Relaxed structures from a DFT study of the reaction N (adatom) + Ge (top layer) → N (top layer) + Ge (adatom) (incorporation of an adatom) on clean Ge(001)-2×1

They can include metastable forms and reference structures, such as a clean host or a free molecule. Learned potentials proposed many of the starting structures, and made any amorphous part.

A slab (Ge112H32N, net moment 1 μB), relaxed in r2SCAN+rVV10 with the first 64 atoms held:
145
Lattice="16.001 0 0 0 16.001 0 0 0 22.5" pbc="T T F"
H 2 0.829 6
H 6 0.829 6
H 10.001 0.829 6
H 14.001 0.829 6
H 2 3.171 6
H 6 3.171 6
H 10.001 3.171 6
H 14.001 3.171 6
H 2 4.829 6
H 6 4.829 6
H 10.001 4.829 6
H 14.001 4.829 6
H 2 7.171 6
H 6 7.171 6
H 10.001 7.171 6
H 14.001 7.171 6
H 2 8.83 6
H 6 8.83 6
H 10.001 8.83 6
H 14.001 8.83 6
H 2 11.172 6
H 6 11.172 6
H 10.001 11.172 6
H 14.001 11.172 6
H 2 12.83 6
H 6 12.83 6
H 10.001 12.83 6
H 14.001 12.83 6
H 2 15.172 6
H 6 15.172 6
H 10.001 15.172 6
H 14.001 15.172 6
Ge 2 2 7
Ge 6 2 7
Ge 10.001 2 7
Ge 14.001 2 7
Ge 2 6 7
Ge 6 6 7
Ge 10.001 6 7
Ge 14.001 6 7
Ge 2 10.001 7
Ge 6 10.001 7
Ge 10.001 10.001 7
Ge 14.001 10.001 7
Ge 2 14.001 7
Ge 6 14.001 7
Ge 10.001 14.001 7
Ge 14.001 14.001 7
Ge 0 2 8.414
Ge 4 2 8.414
Ge 8.001 2 8.414
Ge 12.001 2 8.414
Ge 0 6 8.414
Ge 4 6 8.414
Ge 8.001 6 8.414
Ge 12.001 6 8.414
Ge 0 10.001 8.414
Ge 4 10.001 8.414
Ge 8.001 10.001 8.414
Ge 12.001 10.001 8.414
Ge 0 14.001 8.414
Ge 4 14.001 8.414
Ge 8.001 14.001 8.414
Ge 12.001 14.001 8.414
Ge 7.981 0.001 9.822
Ge 12.054 -0.001 9.833
Ge 7.946 4.002 9.827
Ge 12.039 4.003 9.833
Ge 15.945 4.004 9.84
Ge 4.037 8 9.798
Ge 7.993 7.994 9.817
Ge 12.066 7.987 9.792
Ge 15.988 8.002 9.82
Ge 4.035 12.001 9.832
Ge 7.945 12.003 9.824
Ge 11.998 12.014 9.806
Ge 15.94 12 9.822
Ge 4.051 15.993 9.839
Ge 15.982 15.995 9.83
Ge 4.014 4.01 9.852
Ge 9.985 3.972 11.138
Ge 2.028 7.96 11.146
Ge 10.053 7.996 11.118
Ge 1.981 11.991 11.136
Ge 9.972 12.014 11.148
Ge 1.964 4.019 11.189
Ge 2.015 15.984 11.174
Ge 10.014 15.989 11.152
Ge 14.027 0.004 11.341
Ge 6 8.01 11.263
Ge 14.015 7.983 11.287
Ge 13.946 12.019 11.292
Ge 6.031 15.998 11.337
Ge 5.997 4.028 11.356
Ge 13.985 4.039 11.372
Ge 5.998 11.98 11.352
Ge 10.007 1.99 12.537
Ge 10.063 5.965 12.501
Ge 2.075 9.983 12.492
Ge 10.03 9.999 12.478
Ge 1.995 1.989 12.552
Ge 1.948 6.013 12.604
Ge 1.959 13.958 12.569
Ge 9.989 14.005 12.555
Ge 13.883 9.997 12.677
Ge 5.98 2.009 12.792
Ge 14.002 2.009 12.799
Ge 5.961 6.076 12.784
Ge 6.041 9.94 12.782
Ge 6.01 13.992 12.801
Ge 13.958 13.992 12.799
Ge 14.014 6.061 12.853
Ge 0.037 10.037 13.836
Ge 8.141 6.369 13.971
Ge 8.19 9.796 14.05
Ge 3.901 1.883 14.144
Ge 11.913 1.852 14.132
Ge 8.074 2.114 14.114
Ge 0.08 2.171 14.149
Ge 3.954 9.796 14.113
Ge 3.909 14.134 14.126
Ge 0.101 6.036 14.238
Ge 3.895 6.172 14.157
Ge 11.895 6.26 14.173
Ge 11.868 9.817 14.155
Ge 8.081 13.773 14.164
Ge 0.03 13.908 14.175
Ge 11.886 14.124 14.16
N 8.712 8.031 14.631
Ge 11.147 4.064 14.805
Ge 3.009 4.031 14.91
Ge 3.146 11.953 14.891
Ge 10.992 11.958 14.853
Ge 0.98 0.042 14.963
Ge 8.991 15.95 14.956
Ge 8.73 4.237 15.324
Ge 0.888 8.139 15.388
Ge 10.442 8.03 15.543
Ge 0.715 11.874 15.485
Ge 0.636 4.055 15.743
Ge 8.637 11.773 15.694
Ge 3.383 0 15.75
Ge 11.38 0.002 15.768
Ge 3.414 8.029 15.799
Ge 15.355 9.864 16.313

A slab (Ge112H32N, net moment 1 μB), relaxed in r2SCAN+rVV10 with the first 64 atoms held:
145
Lattice="16.001 0 0 0 16.001 0 0 0 22.5" pbc="T T F"
H 2 0.829 6
H 6 0.829 6
H 10.001 0.829 6
H 14.001 0.829 6
H 2 3.171 6
H 6 3.171 6
H 10.001 3.171 6
H 14.001 3.171 6
H 2 4.829 6
H 6 4.829 6
H 10.001 4.829 6
H 14.001 4.829 6
H 2 7.171 6
H 6 7.171 6
H 10.001 7.171 6
H 14.001 7.171 6
H 2 8.83 6
H 6 8.83 6
H 10.001 8.83 6
H 14.001 8.83 6
H 2 11.172 6
H 6 11.172 6
H 10.001 11.172 6
H 14.001 11.172 6
H 2 12.83 6
H 6 12.83 6
H 10.001 12.83 6
H 14.001 12.83 6
H 2 15.172 6
H 6 15.172 6
H 10.001 15.172 6
H 14.001 15.172 6
Ge 2 2 7
Ge 6 2 7
Ge 10.001 2 7
Ge 14.001 2 7
Ge 2 6 7
Ge 6 6 7
Ge 10.001 6 7
Ge 14.001 6 7
Ge 2 10.001 7
Ge 6 10.001 7
Ge 10.001 10.001 7
Ge 14.001 10.001 7
Ge 2 14.001 7
Ge 6 14.001 7
Ge 10.001 14.001 7
Ge 14.001 14.001 7
Ge 0 2 8.414
Ge 4 2 8.414
Ge 8.001 2 8.414
Ge 12.001 2 8.414
Ge 0 6 8.414
Ge 4 6 8.414
Ge 8.001 6 8.414
Ge 12.001 6 8.414
Ge 0 10.001 8.414
Ge 4 10.001 8.414
Ge 8.001 10.001 8.414
Ge 12.001 10.001 8.414
Ge 0 14.001 8.414
Ge 4 14.001 8.414
Ge 8.001 14.001 8.414
Ge 12.001 14.001 8.414
Ge 7.981 0.001 9.82
Ge 4.017 4.014 9.825
Ge 7.953 4.002 9.827
Ge 12.039 4.003 9.811
Ge 15.944 4.004 9.824
Ge 4.037 8.001 9.804
Ge 7.991 7.993 9.826
Ge 12.069 7.993 9.81
Ge 15.981 8.001 9.824
Ge 4.031 11.997 9.848
Ge 7.952 12.003 9.839
Ge 12.01 12.006 9.834
Ge 15.931 11.999 9.829
Ge 4.051 15.995 9.816
Ge 12.056 15.997 9.824
Ge 15.984 15.999 9.822
Ge 1.973 4.002 11.148
Ge 10.002 3.988 11.131
Ge 2.023 8.005 11.144
Ge 10.049 7.994 11.135
Ge 1.966 11.999 11.146
Ge 2.026 15.998 11.144
Ge 10.018 15.956 11.145
Ge 9.974 12.018 11.179
Ge 5.984 4.049 11.331
Ge 13.977 4.015 11.334
Ge 5.995 8.026 11.284
Ge 14.024 8.011 11.325
Ge 13.96 11.987 11.342
Ge 6.016 15.976 11.311
Ge 14.028 15.982 11.323
Ge 6.003 11.991 11.375
Ge 2.007 1.998 12.531
Ge 10.113 1.975 12.482
Ge 1.982 6.004 12.533
Ge 10.041 5.964 12.521
Ge 1.98 10.001 12.541
Ge 10.008 9.992 12.503
Ge 1.991 14.001 12.536
Ge 9.974 14.011 12.593
Ge 5.923 2.008 12.707
Ge 14.025 1.995 12.759
Ge 13.971 6.024 12.797
Ge 5.959 6.08 12.797
Ge 6.013 9.953 12.819
Ge 13.932 9.984 12.814
Ge 6.016 14.007 12.833
Ge 13.973 13.99 12.799
Ge 8.081 2.145 13.852
Ge 8.135 6.377 14.004
Ge 11.966 1.807 14.136
Ge 3.908 1.878 14.142
Ge 0.093 2.121 14.117
Ge 0.066 5.88 14.122
Ge 3.882 6.164 14.149
Ge 8.172 9.812 14.083
Ge 3.901 9.866 14.13
Ge 0.046 10.128 14.12
Ge 0.07 13.866 14.125
Ge 3.905 14.134 14.129
Ge 11.884 6.238 14.186
Ge 11.83 9.812 14.179
Ge 8.1 13.87 14.204
Ge 11.898 14.137 14.165
N 8.689 8.038 14.689
Ge 11.179 4.013 14.785
Ge 3.007 4.016 14.911
Ge 0.956 8.011 14.921
Ge 3.006 12.001 14.91
Ge 10.977 11.976 14.852
Ge 0.979 15.99 14.916
Ge 8.931 0.09 15.22
Ge 8.735 4.128 15.292
Ge 10.425 8.019 15.576
Ge 0.61 4.001 15.728
Ge 8.64 11.825 15.698
Ge 0.613 11.994 15.732
Ge 3.375 -0.001 15.751
Ge 11.449 0.015 15.81
Ge 3.339 8.024 15.765
Ge 7.882 2.018 16.474

A slab (Ge112H32N, net moment 1 μB), relaxed in r2SCAN+rVV10 with the first 64 atoms held:
145
Lattice="16.001 0 0 0 16.001 0 0 0 22.5" pbc="T T F"
H 2 0.829 6
H 6 0.829 6
H 10.001 0.829 6
H 14.001 0.829 6
H 2 3.171 6
H 6 3.171 6
H 10.001 3.171 6
H 14.001 3.171 6
H 2 4.829 6
H 6 4.829 6
H 10.001 4.829 6
H 14.001 4.829 6
H 2 7.171 6
H 6 7.171 6
H 10.001 7.171 6
H 14.001 7.171 6
H 2 8.83 6
H 6 8.83 6
H 10.001 8.83 6
H 14.001 8.83 6
H 2 11.172 6
H 6 11.172 6
H 10.001 11.172 6
H 14.001 11.172 6
H 2 12.83 6
H 6 12.83 6
H 10.001 12.83 6
H 14.001 12.83 6
H 2 15.172 6
H 6 15.172 6
H 10.001 15.172 6
H 14.001 15.172 6
Ge 2 2 7
Ge 6 2 7
Ge 10.001 2 7
Ge 14.001 2 7
Ge 2 6 7
Ge 6 6 7
Ge 10.001 6 7
Ge 14.001 6 7
Ge 2 10.001 7
Ge 6 10.001 7
Ge 10.001 10.001 7
Ge 14.001 10.001 7
Ge 2 14.001 7
Ge 6 14.001 7
Ge 10.001 14.001 7
Ge 14.001 14.001 7
Ge 0 2 8.414
Ge 4 2 8.414
Ge 8.001 2 8.414
Ge 12.001 2 8.414
Ge 0 6 8.414
Ge 4 6 8.414
Ge 8.001 6 8.414
Ge 12.001 6 8.414
Ge 0 10.001 8.414
Ge 4 10.001 8.414
Ge 8.001 10.001 8.414
Ge 12.001 10.001 8.414
Ge 0 14.001 8.414
Ge 4 14.001 8.414
Ge 8.001 14.001 8.414
Ge 12.001 14.001 8.414
Ge 0.002 0.01 9.81
Ge 4.064 0.002 9.825
Ge 7.977 0.006 9.823
Ge 12.042 -0.001 9.828
Ge 4.033 4.008 9.841
Ge 7.947 3.992 9.835
Ge 12.018 3.991 9.829
Ge 15.937 4.001 9.833
Ge 4.039 8 9.805
Ge 7.99 8.003 9.823
Ge 12.063 8.004 9.81
Ge 15.973 8.006 9.839
Ge 4.029 11.99 9.836
Ge 7.934 11.998 9.82
Ge 12.022 12.005 9.813
Ge 15.953 11.989 9.814
Ge 2.033 0.001 11.148
Ge 1.974 4.005 11.146
Ge 10.048 8.019 11.129
Ge 1.974 11.996 11.144
Ge 9.977 11.992 11.118
Ge 9.981 3.954 11.163
Ge 2.024 8.003 11.15
Ge 10.005 15.992 11.164
Ge 6.029 -0.001 11.338
Ge 14.039 0.03 11.287
Ge 5.998 7.999 11.285
Ge 14.002 8.026 11.347
Ge 13.984 11.97 11.304
Ge 6 4.034 11.373
Ge 13.961 4.013 11.352
Ge 5.989 11.961 11.359
Ge 2.006 2.003 12.534
Ge 1.995 6.001 12.539
Ge 9.987 5.991 12.452
Ge 1.99 10.003 12.545
Ge 9.985 10.024 12.498
Ge 1.98 13.998 12.53
Ge 9.884 13.975 12.511
Ge 10.019 1.956 12.602
Ge 14.058 14.009 12.673
Ge 5.999 2.011 12.803
Ge 14.019 1.996 12.806
Ge 13.983 6.031 12.811
Ge 6.031 6.077 12.824
Ge 6.031 9.922 12.813
Ge 5.975 13.983 12.783
Ge 13.942 10.008 12.852
Ge 11.919 14.037 13.851
Ge 3.91 1.872 14.136
Ge 0.101 2.138 14.136
Ge 0.081 5.884 14.135
Ge 3.916 6.149 14.136
Ge 11.837 6.095 14.097
Ge 8.208 6.237 14.087
Ge 8.18 9.79 14.11
Ge 3.917 9.854 14.132
Ge 0.067 10.141 14.135
Ge 0.062 13.874 14.127
Ge 3.891 14.117 14.117
Ge 11.955 1.887 14.208
Ge 8.075 2.194 14.172
Ge 11.792 10.12 14.184
Ge 8.029 13.727 14.154
N 8.809 8.004 14.628
Ge 3.025 4.013 14.915
Ge 10.951 4.007 14.942
Ge 0.976 8.016 14.925
Ge 3.01 11.984 14.915
Ge 8.821 15.948 14.947
Ge 0.977 15.998 14.913
Ge 10.607 8.056 15.235
Ge 10.984 12.135 15.395
Ge 11.25 15.861 15.504
Ge 0.631 4.012 15.747
Ge 8.59 4.21 15.721
Ge 0.606 12.009 15.746
Ge 3.369 15.988 15.738
Ge 3.357 8.005 15.755
Ge 8.485 11.781 15.776
Ge 12.571 13.814 16.323

A slab (Ge112H32N, net moment 1 μB), relaxed in r2SCAN+rVV10 with the first 64 atoms held:
145
Lattice="16.001 0 0 0 16.001 0 0 0 22.5" pbc="T T F"
H 2 0.829 6
H 6 0.829 6
H 10.001 0.829 6
H 14.001 0.829 6
H 2 3.171 6
H 6 3.171 6
H 10.001 3.171 6
H 14.001 3.171 6
H 2 4.829 6
H 6 4.829 6
H 10.001 4.829 6
H 14.001 4.829 6
H 2 7.171 6
H 6 7.171 6
H 10.001 7.171 6
H 14.001 7.171 6
H 2 8.83 6
H 6 8.83 6
H 10.001 8.83 6
H 14.001 8.83 6
H 2 11.172 6
H 6 11.172 6
H 10.001 11.172 6
H 14.001 11.172 6
H 2 12.83 6
H 6 12.83 6
H 10.001 12.83 6
H 14.001 12.83 6
H 2 15.172 6
H 6 15.172 6
H 10.001 15.172 6
H 14.001 15.172 6
Ge 2 2 7
Ge 6 2 7
Ge 10.001 2 7
Ge 14.001 2 7
Ge 2 6 7
Ge 6 6 7
Ge 10.001 6 7
Ge 14.001 6 7
Ge 2 10.001 7
Ge 6 10.001 7
Ge 10.001 10.001 7
Ge 14.001 10.001 7
Ge 2 14.001 7
Ge 6 14.001 7
Ge 10.001 14.001 7
Ge 14.001 14.001 7
Ge 0 2 8.414
Ge 4 2 8.414
Ge 8.001 2 8.414
Ge 12.001 2 8.414
Ge 0 6 8.414
Ge 4 6 8.414
Ge 8.001 6 8.414
Ge 12.001 6 8.414
Ge 0 10.001 8.414
Ge 4 10.001 8.414
Ge 8.001 10.001 8.414
Ge 12.001 10.001 8.414
Ge 0 14.001 8.414
Ge 4 14.001 8.414
Ge 8.001 14.001 8.414
Ge 12.001 14.001 8.414
Ge 7.961 0.005 9.845
Ge 12.005 0.003 9.838
Ge 15.931 0.002 9.832
Ge 0.003 3.993 9.815
Ge 4.08 4.006 9.836
Ge 7.984 3.996 9.823
Ge 12.059 3.997 9.817
Ge 3.987 8.002 9.805
Ge 7.939 8.004 9.805
Ge 12.028 8.006 9.802
Ge 15.948 8.01 9.809
Ge 4.067 11.991 9.836
Ge 7.978 12.001 9.82
Ge 12.068 12 9.822
Ge 15.968 11.993 9.844
Ge 4.023 15.998 9.832
Ge 2.04 3.998 11.147
Ge 10.026 3.972 11.137
Ge 1.96 8 11.15
Ge 9.981 8.031 11.097
Ge 2.026 11.997 11.148
Ge 10.027 12.05 11.118
Ge 1.969 15.997 11.143
Ge 9.983 0.03 11.209
Ge 14.041 3.977 11.295
Ge 5.946 7.989 11.272
Ge 13.988 8.021 11.296
Ge 5.987 15.993 11.343
Ge 13.957 15.998 11.349
Ge 6.05 4.01 11.363
Ge 6.045 11.976 11.359
Ge 14.001 11.971 11.377
Ge 9.969 6.011 12.421
Ge 1.999 1.995 12.533
Ge 1.994 5.998 12.539
Ge 1.985 9.998 12.541
Ge 10.028 10.046 12.452
Ge 1.997 13.999 12.537
Ge 9.992 2.043 12.613
Ge 10.002 14.002 12.554
Ge 14.055 5.999 12.682
Ge 6.01 1.993 12.81
Ge 13.994 2.014 12.812
Ge 5.994 6.064 12.794
Ge 5.98 9.921 12.792
Ge 6.013 13.98 12.809
Ge 13.983 13.992 12.814
Ge 13.93 9.95 12.862
Ge 11.924 6.042 13.87
Ge 8.163 6.27 14.027
Ge 8.152 9.647 14.031
Ge 0.089 1.862 14.13
Ge 3.911 2.126 14.125
Ge 3.908 5.881 14.133
Ge 0.067 6.121 14.127
Ge 0.062 9.852 14.145
Ge 3.897 10.108 14.144
Ge 3.915 13.863 14.13
Ge 8.112 13.999 14.143
Ge 0.083 14.118 14.131
Ge 8.083 1.971 14.166
Ge 11.923 2.13 14.216
Ge 11.76 10.015 14.177
Ge 11.896 13.844 14.16
N 8.765 7.969 14.708
Ge 0.98 3.995 14.911
Ge 2.978 7.99 14.933
Ge 0.976 11.983 14.918
Ge 3.017 15.995 14.915
Ge 10.965 15.98 14.946
Ge 9.01 11.803 15.015
Ge 10.63 7.948 15.22
Ge 8.626 4.143 15.327
Ge 11.097 4.187 15.397
Ge 3.375 3.999 15.738
Ge 3.372 11.995 15.743
Ge 0.625 15.99 15.743
Ge 8.586 15.979 15.71
Ge 0.588 7.981 15.759
Ge 11.395 11.938 15.773
Ge 12.088 6.279 16.409
